Relaxed structures: P63/mmc RhTe(10-10) on Fm-3m Cu(110)

4 cells of RhTe(10-10) on 11 of Cu(110), with [1-210] along [3-3-2]; the film is strained by +4.5% and +4.0% in the plane and −4.8% along its normal. The learned potential PET-MAD placed the film on the substrate, for up to three pairs of terminations. DFT then relaxed up to 6 Å on each side of the interface, with the rest of the substrate held and the rest of the film rigid, and the same atoms of each slab alone.

The interface (110 Cu, 32 Rh and 32 Te atoms), relaxed in r2SCAN+rVV10:
174
Lattice="-7.5718 -3.5694 0 5.0479 -10.7081 0 0 0 38.4" pbc="T T F"
Cu -1.258 -12.495 6.979
Cu -3.782 -8.925 6.979
Cu -1.258 -8.925 6.979
Cu 1.266 -8.925 6.979
Cu 3.789 -8.925 6.979
Cu -6.306 -5.356 6.979
Cu -3.782 -5.356 6.979
Cu -1.258 -5.356 6.979
Cu 1.266 -5.356 6.979
Cu -3.782 -1.787 6.979
Cu -1.258 -1.787 6.979
Cu -2.52 -10.71 8.114
Cu 0.004 -10.71 8.114
Cu 2.528 -10.71 8.114
Cu -5.044 -7.141 8.114
Cu -2.52 -7.141 8.114
Cu 0.004 -7.141 8.114
Cu 2.528 -7.141 8.114
Cu -7.568 -3.571 8.114
Cu -5.044 -3.571 8.114
Cu -2.52 -3.571 8.114
Cu 0.004 -3.571 8.114
Cu -1.257 -12.493 9.411
Cu -3.781 -8.923 9.411
Cu -1.257 -8.923 9.411
Cu 1.267 -8.923 9.411
Cu 3.791 -8.923 9.411
Cu -6.305 -5.354 9.411
Cu -3.781 -5.354 9.411
Cu -1.257 -5.354 9.411
Cu 1.267 -5.354 9.411
Cu -3.781 -1.784 9.411
Cu -1.257 -1.784 9.411
Cu -2.523 -10.708 10.647
Cu 0.001 -10.708 10.647
Cu 2.525 -10.708 10.647
Cu -5.046 -7.139 10.647
Cu -2.523 -7.139 10.647
Cu 0.001 -7.139 10.647
Cu 2.525 -7.139 10.647
Cu -7.57 -3.57 10.647
Cu -5.046 -3.57 10.647
Cu -2.523 -3.57 10.647
Cu 0.001 -3.57 10.647
Cu -1.262 -12.493 11.885
Cu -3.786 -8.924 11.885
Cu -1.262 -8.924 11.885
Cu 1.262 -8.924 11.885
Cu 3.786 -8.924 11.885
Cu -6.31 -5.354 11.885
Cu -3.786 -5.354 11.885
Cu -1.262 -5.354 11.885
Cu 1.262 -5.354 11.885
Cu -3.786 -1.785 11.885
Cu -1.262 -1.785 11.885
Cu -0.004 -10.716 13.15
Cu 2.515 -10.699 13.13
Cu -5.048 -7.148 13.129
Cu -2.52 -7.137 13.14
Cu 0.005 -7.123 13.141
Cu -5.061 -3.563 13.141
Cu -2.528 -3.577 13.135
Cu -0.007 -3.583 13.138
Cu -2.524 -10.722 13.162
Cu 5.037 -10.692 13.16
Cu 2.53 -7.133 13.16
Cu -6.332 -5.368 14.343
Cu -1.278 -12.505 14.445
Cu -3.759 -8.929 14.413
Cu -1.252 -8.921 14.376
Cu 1.251 -8.901 14.4
Cu 3.769 -8.919 14.44
Cu -3.8 -5.356 14.368
Cu -1.272 -5.34 14.414
Cu 1.277 -5.34 14.407
Cu -3.801 -1.804 14.388
Cu -1.279 -1.786 14.367
Cu 2.479 -10.72 15.606
Cu -4.998 -7.147 15.622
Cu -2.502 -7.112 15.647
Cu -5.093 -3.606 15.646
Cu -2.556 -3.583 15.645
Cu -0.024 -3.577 15.65
Cu -2.534 -10.723 15.708
Cu -0.016 -10.73 15.655
Cu 0.013 -7.071 15.655
Cu 2.535 -7.103 15.706
Cu -0.041 -0.022 15.704
Cu -1.276 -8.874 16.798
Cu -6.291 -5.431 16.772
Cu -1.368 -1.829 16.83
Cu 1.258 -8.897 16.904
Cu -3.709 -5.331 16.868
Cu 1.265 -5.25 16.948
Cu -3.903 -1.876 16.887
Cu -1.339 -12.558 17
Cu -3.747 -8.853 16.963
Cu 3.742 -8.948 16.978
Cu -1.243 -5.295 16.978
Cu 2.373 -10.813 18.025
Cu -0.156 -10.534 18.131
Cu 0.05 -7.181 18.115
Cu -4.974 -6.934 18.112
Cu -2.626 -10.648 18.198
Cu 2.525 -7.006 18.211
Cu -5.107 -3.855 18.183
Cu -2.508 -3.471 18.29
Cu -0.077 -3.241 18.298
Cu 0.026 -0.572 18.275
Cu -1.482 -8.747 19.179
Te -2.486 -6.242 19.263
Te 0.597 -12.457 19.524
Te 4.051 -9.479 19.584
Rh 1.5 -8.909 19.587
Te 1.312 -4.987 19.64
Rh -1.909 -1.338 20.186
Rh -1.677 -11.412 20.496
Rh -3.722 -9.257 20.553
Rh -4.931 -6.228 20.643
Rh -1.273 -4.206 20.591
Rh -6.184 -3.565 20.605
Rh -0.113 -7.014 20.749
Te 0.167 -2.159 21.565
Te -1.235 -9.191 21.688
Te 2.376 -7.534 21.653
Te -3.727 -4.123 21.684
Te 2.109 -11.202 22.659
Te -4.352 -7.688 22.742
Te -1.784 -12.832 22.779
Te -0.706 -5.651 22.864
Rh -0.446 -10.658 23.787
Rh 3.184 -8.93 23.77
Rh -4.302 -2.65 23.849
Rh -1.903 -8.011 23.921
Rh 1.802 -6.226 23.895
Rh -3.25 -5.452 23.87
Rh 0.683 -3.546 23.866
Rh -0.564 -0.924 23.865
Te -3.114 -10.22 24.915
Te 0.672 -8.436 24.915
Te -5.638 -4.866 24.915
Te -1.852 -3.082 24.915
Te 0.041 -12.007 26.125
Te 3.827 -10.222 26.125
Te -2.483 -6.652 26.125
Te 1.303 -4.868 26.125
Rh -2.483 -11.556 27.205
Rh 1.303 -9.772 27.205
Rh -3.744 -8.884 27.204
Rh 0.042 -7.1 27.204
Rh -5.007 -6.202 27.205
Rh -1.221 -4.418 27.205
Rh -6.268 -3.53 27.204
Rh -2.482 -1.746 27.204
Te -1.222 -9.329 28.151
Te 2.564 -7.544 28.151
Te -3.746 -3.975 28.151
Te 0.04 -2.19 28.151
Te -1.859 -12.904 29.51
Te 1.927 -11.119 29.51
Te -4.383 -7.55 29.51
Te -0.597 -5.765 29.51
Rh -0.63 -10.606 30.32
Rh 3.156 -8.822 30.32
Rh -1.823 -8.061 30.322
Rh 1.963 -6.277 30.322
Rh -3.154 -5.252 30.32
Rh 0.632 -3.468 30.32
Rh -4.347 -2.707 30.322
Rh -0.561 -0.923 30.322
Te -3.125 -10.229 31.468
Te 0.661 -8.444 31.468
Te -5.649 -4.875 31.468
Te -1.863 -3.09 31.468

The strained slab of P63/mmc RhTe(10-10) alone (32 Rh and 32 Te atoms), relaxed in r2SCAN+rVV10:
64
Lattice="-7.5718 -3.5694 0 5.0479 -10.7081 0 0 0 25.6" pbc="T T F"
Te 0.022 -12.02 6.867
Te 3.809 -10.237 6.866
Te -2.502 -6.667 6.866
Te 1.285 -4.882 6.867
Rh -2.48 -11.616 8.002
Rh 1.306 -9.832 8.002
Rh -3.782 -8.855 8.003
Rh 0.003 -7.07 8.003
Rh -5.003 -6.261 8.002
Rh -1.218 -4.477 8.002
Rh -6.306 -3.501 8.003
Rh -2.519 -1.716 8.003
Te -1.239 -9.344 8.825
Te 2.547 -7.559 8.825
Te -3.762 -3.989 8.825
Te 0.024 -2.204 8.825
Te -1.868 -12.911 10.155
Te 1.918 -11.127 10.155
Te -4.392 -7.557 10.155
Te -0.606 -5.772 10.156
Rh -0.604 -10.685 11.145
Rh 3.182 -8.901 11.145
Rh -1.869 -7.997 11.144
Rh 1.917 -6.212 11.144
Rh -3.127 -5.331 11.145
Rh 0.659 -3.547 11.145
Rh -4.394 -2.643 11.144
Rh -0.607 -0.858 11.144
Te -3.128 -10.233 12.196
Te 0.658 -8.448 12.196
Te -5.652 -4.879 12.196
Te -1.866 -3.094 12.196
Te 0.027 -12.019 13.406
Te 3.813 -10.234 13.406
Te -2.497 -6.665 13.406
Te 1.289 -4.88 13.406
Rh -2.497 -11.569 14.486
Rh 1.288 -9.784 14.486
Rh -3.759 -8.897 14.485
Rh 0.027 -7.112 14.485
Rh -5.021 -6.215 14.486
Rh -1.236 -4.43 14.486
Rh -6.282 -3.542 14.485
Rh -2.496 -1.758 14.485
Te -1.236 -9.341 15.432
Te 2.55 -7.557 15.432
Te -3.76 -3.987 15.432
Te 0.026 -2.203 15.432
Te -1.874 -12.916 16.791
Te 1.912 -11.131 16.791
Te -4.398 -7.562 16.791
Te -0.612 -5.777 16.791
Rh -0.644 -10.619 17.601
Rh 3.142 -8.834 17.601
Rh -1.837 -8.073 17.602
Rh 1.949 -6.289 17.602
Rh -3.168 -5.265 17.601
Rh 0.618 -3.48 17.601
Rh -4.361 -2.72 17.602
Rh -0.575 -0.935 17.602
Te -3.139 -10.241 18.749
Te 0.647 -8.456 18.749
Te -5.663 -4.887 18.749
Te -1.877 -3.102 18.749
